Relaxed surfaces of CrTeI (R3m)

Miller indices refer to the conventional cell with roughly a = 3.9 Å, c = 20.0 Å. A slab's termination, or an adsorbate's site, needn't be the most stable one. Unless it was free, the lattice is the bulk crystal's, which may come from another functional.

A (0001) slab (2 Cr, 2 I and 2 Te atoms), relaxed in r2SCAN+rVV10 with the first 2 atoms held:
6
Lattice="3.9141 0 0 -1.957 3.3897 0 0 0 24.1465" pbc="T T F"
Te 1.957 1.13 10.311
I 0 2.26 13.835
I 0 0 7.128
Cr 0 2.26 8.825
Cr 1.957 1.13 15.533
Te 0 0 17.017

A (11-20) slab (12 Cr, 12 I and 12 Te atoms), relaxed in r2SCAN+rVV10:
36
Lattice="6.7793 0 0 -2.2598 13.3909 0 0 0 26.0222" pbc="T T F"
I 3.47 5.301 6.911
Te 0.998 8.117 7.18
Cr -1.139 6.768 7.555
I 2.339 11.917 8.876
Te 2.15 1.34 9.079
I 0.072 4.883 9.064
Cr 2.275 6.716 9.059
Te 4.426 8.311 9.279
Cr 0.002 0.003 9.478
I 3.396 4.971 11.004
Cr 1.157 13.384 11.01
Cr 5.657 6.639 11.067
Te 1.126 8.123 11.067
I -1.038 11.573 11.051
Te 5.581 1.578 11.192
Te 2.261 1.42 13
Cr 2.273 6.634 13.007
Te 4.521 8.115 13.024
I 2.283 11.667 12.969
Cr -2.247 13.33 13.018
I 0.024 4.972 13.056
Te 1.062 8.274 14.832
Te 5.645 1.428 14.957
I 3.482 4.878 14.973
Cr -1.102 6.689 15.014
I -1.124 11.667 15.021
Cr 1.137 13.334 14.958
Cr 2.262 6.7 16.546
Te 2.165 1.616 16.745
Te 4.411 8.037 16.945
Cr 0.014 0.022 16.966
I 2.331 11.58 16.961
I 0.079 5.223 17.149
Cr 3.379 0.073 18.469
Te 5.517 1.423 18.843
I -1.051 11.998 19.113

A (1 0 -1 10) slab (14 Cr, 14 I and 14 Te atoms), relaxed in r2SCAN+rVV10 with the first 14 atoms held:
42
Lattice="3.9141 0 0 0 26.2674 0 0 0 26.2242" pbc="T T F"
Cr 1.957 1.447 11.298
Cr 1.957 14.581 11.298
I 0 12.75 12.172
I 0 25.883 12.172
Te 1.957 6.093 12.324
Te 1.957 19.226 12.324
Cr 0 4.363 13.026
Cr 0 17.497 13.026
I 1.957 2.532 13.9
I 1.957 15.666 13.9
Te 0 9.009 14.052
Te 0 22.142 14.052
Cr 1.957 7.279 14.754
Cr 1.957 20.413 14.754
Te 0 10.437 7.195
Te 0 23.571 7.195
Cr 1.957 8.753 7.982
Cr 1.957 21.886 7.982
I 0 6.844 8.215
I 0 19.978 8.215
Te 1.957 0.259 8.874
Te 1.957 13.392 8.874
Cr 0 11.679 9.597
Cr 0 24.812 9.597
I 1.957 9.801 10.483
I 1.957 22.935 10.483
Te 0 3.179 10.594
Te 0 16.313 10.594
I 0 5.461 15.639
I 0 18.595 15.639
Te 1.957 11.893 15.656
Te 1.957 25.027 15.656
Cr 0 10.224 16.472
Cr 0 23.357 16.472
I 1.957 8.407 17.376
I 1.957 21.54 17.376
Te 0 1.707 17.513
Te 0 14.84 17.513
Cr 1.957 0.02 17.988
Cr 1.957 13.154 17.988
I 0 11.433 19.086
I 0 24.567 19.086

A (01-18) slab (12 Cr, 12 I and 12 Te atoms), relaxed in r2SCAN+rVV10 with the first 18 atoms held:
36
Lattice="3.9141 0 0 0 22.4976 0 0 0 28.2612" pbc="T T F"
I 0 8.076 11.175
Cr 0 10.895 11.184
I 0 19.325 11.175
Cr 0 22.144 11.184
Te 1.957 10.872 13.051
Te 1.957 22.121 13.051
I 1.957 5.353 13.193
Cr 1.957 8.172 13.202
I 1.957 16.601 13.193
Cr 1.957 19.42 13.202
Te 0 8.148 15.068
Te 0 19.397 15.068
I 0 2.629 15.21
Cr 0 5.448 15.22
I 0 13.878 15.21
Cr 0 16.697 15.22
Te 1.957 5.424 17.086
Te 1.957 16.673 17.086
I 0 3.176 7.528
I 0 14.425 7.528
I 1.957 10.895 9.116
I 1.957 22.144 9.116
Cr 1.957 2.407 9.283
Cr 1.957 13.656 9.283
Te 0 2.346 11.136
Te 0 13.595 11.136
Cr 1.957 2.728 17.249
Cr 1.957 13.977 17.249
I 1.957 11.111 17.306
I 1.957 22.36 17.306
Te 0 2.844 19.105
Te 0 14.092 19.105
Cr 0 0.203 19.32
Cr 0 11.452 19.32
Te 1.957 11.244 21.056
Te 1.957 22.492 21.056
